Relaxed surfaces of PaNi3 (P63/mmc)

Miller indices refer to the conventional cell with roughly a = 5.5 Å, c = 4.3 Å. A slab's termination, or an adsorbate's site, needn't be the most stable one. Unless it was free, the lattice is the bulk crystal's, which may come from another functional.

A (0001) slab (18 Ni and 6 Pa atoms), relaxed in r2SCAN:
24
Lattice="5.2697 0 0 -2.6348 4.5637 0 0 0 27.2957" pbc="T T F"
Pa 0 3.042 7.705
Ni 1.274 0.736 7.93
Ni 3.995 0.736 7.93
Ni 2.635 3.092 7.93
Ni 0 1.464 10.129
Pa 2.635 1.521 10.11
Ni -1.367 3.832 10.129
Ni 1.367 3.832 10.129
Ni 1.254 0.724 12.467
Ni 4.016 0.724 12.467
Pa 0 3.042 12.467
Ni 2.635 3.116 12.467
Ni 0 1.448 14.829
Pa 2.635 1.521 14.828
Ni -1.381 3.84 14.829
Ni 1.381 3.84 14.829
Ni 1.268 0.732 17.166
Ni 4.002 0.732 17.166
Pa 0 3.042 17.186
Ni 2.635 3.1 17.166
Ni 0 1.472 19.366
Ni -1.36 3.828 19.366
Ni 1.36 3.828 19.366
Pa 2.635 1.521 19.591

A (10-12) slab (30 Ni and 10 Pa atoms), relaxed in r2SCAN:
40
Lattice="5.2697 0 0 0 10.2747 0 0 0 26.6435" pbc="T T F"
Ni 1.372 7.53 8.201
Ni 3.897 7.53 8.201
Pa 0 5.513 8.86
Ni 2.635 5.554 9.126
Pa 0 9.32 9.414
Ni 2.635 9.116 9.727
Ni 1.258 3.531 9.984
Ni 4.012 3.531 9.984
Pa 2.635 1.403 10.607
Ni 1.341 7.243 10.733
Ni 3.928 7.243 10.733
Ni 0 1.462 10.773
Ni 0 5.116 11.721
Pa 2.635 5.197 11.697
Ni 1.38 9.607 11.897
Ni 3.889 9.607 11.897
Ni 1.266 3.095 12.546
Ni 4.004 3.095 12.546
Pa 0 7.625 13.065
Ni 2.635 7.725 13.085
Ni 2.635 0.941 13.558
Pa 0 1.042 13.579
Ni 1.266 5.572 14.098
Ni 4.004 5.572 14.098
Ni 1.38 9.335 14.747
Ni 3.889 9.335 14.747
Pa 2.635 3.469 14.946
Ni 0 3.551 14.923
Ni 1.341 1.424 15.911
Ni 3.928 1.424 15.911
Ni 0 7.205 15.871
Pa 2.635 7.263 16.036
Ni 1.258 5.136 16.659
Ni 4.012 5.136 16.659
Ni 2.635 9.826 16.916
Pa 0 9.622 17.23
Ni 2.635 3.112 17.518
Pa 0 3.154 17.784
Ni 1.372 1.137 18.442
Ni 3.897 1.137 18.442
